Relaxed crystal structures

Sr3SnH2 (Cmcm), relaxed in r2SCAN+rVV10:
{"group": "Cmcm", "cell": {"a": 9.466, "b": 12.244, "c": 5.519}, "sites": [["Sr", "4c", 0, 0.1106, 0.25], ["Sr", "8g", 0.2986, 0.8862, 0.25], ["Sn", "4c", 0, 0.6965, 0.25], ["H", "8e", 0.1525, 0, 0]]}

Sr3SnS (Pnma), relaxed in r2SCAN+rVV10:
{"group": "Pnma", "cell": {"a": 8.25, "b": 11.1, "c": 7.661}, "sites": [["Sn", "4c", 0.0752, 0.25, 0.9772], ["S", "4b", 0, 0, 0.5], ["Sr", "4c", 0.4627, 0.25, 0.1063], ["Sr", "8d", 0.3077, 0.0554, 0.6871]]}

Sr3SnF2 (Cmcm), relaxed in r2SCAN+rVV10:
{"group": "Cmcm", "cell": {"a": 9.528, "b": 12.425, "c": 5.531}, "sites": [["Sr", "4c", 0, 0.1116, 0.25], ["Sr", "8g", 0.2991, 0.8849, 0.25], ["Sn", "4c", 0, 0.6989, 0.25], ["F", "8e", 0.1528, 0, 0]]}

Sr3SnO (P63/mmc), relaxed in r2SCAN:
{"group": "P6_3/mmc", "cell": {"a": 7.29, "c": 11.994}, "sites": [["Sn", "2a", 0, 0, 0], ["Sn", "2c", "1/3", "2/3", 0.25], ["O", "4f", "1/3", "2/3", 0.6196], ["Sr", "6g", 0.5, 0, 0], ["Sr", "6h", 0.8278, 0.6556, 0.25]]}

Sr3SnO (R-3m), relaxed in r2SCAN+rVV10:
{"group": "R-3m", "cell": {"a": 7.256, "c": 26.939}, "sites": [["Sn", "3a", 0, 0, 0], ["Sn", "6c", 0, 0, 0.221], ["O", "3b", 0, 0, 0.5], ["O", "6c", 0, 0, 0.3856], ["Sr", "9e", 0.5, 0, 0], ["Sr", "18h", 0.1718, 0.8282, 0.1106]]}

BaSrSn (Pnma), relaxed in r2SCAN+rVV10:
{"group": "Pnma", "cell": {"a": 8.876, "b": 5.458, "c": 10.093}, "sites": [["Ba", "4c", 0.0222, 0.25, 0.681], ["Sr", "4c", 0.1484, 0.25, 0.0759], ["Sn", "4c", 0.2639, 0.25, 0.3948]]}

Sr3SnI2 (Immm), relaxed in r2SCAN+rVV10:
{"group": "Immm", "cell": {"a": 4.876, "b": 14.763, "c": 6.628}, "sites": [["Sn", "2a", 0, 0, 0], ["I", "4g", 0, 0.3204, 0], ["Sr", "2c", 0.5, 0.5, 0], ["Sr", "4h", 0, 0.3577, 0.5]]}

Sr3SnI2 (C2/m), relaxed in r2SCAN+rVV10:
{"group": "C2/m", "cell": {"a": 8.462, "b": 14.621, "c": 8.295, "beta": 109.59}, "sites": [["Sn", "4g", 0, 0.1682, 0], ["I", "2b", 0, 0.5, 0], ["I", "2c", 0, 0, 0.5], ["I", "4h", 0, 0.3478, 0.5], ["Sr", "4i", 0.213, 0, 0.2145], ["Sr", "8j", 0.2539, 0.32, 0.2211]]}
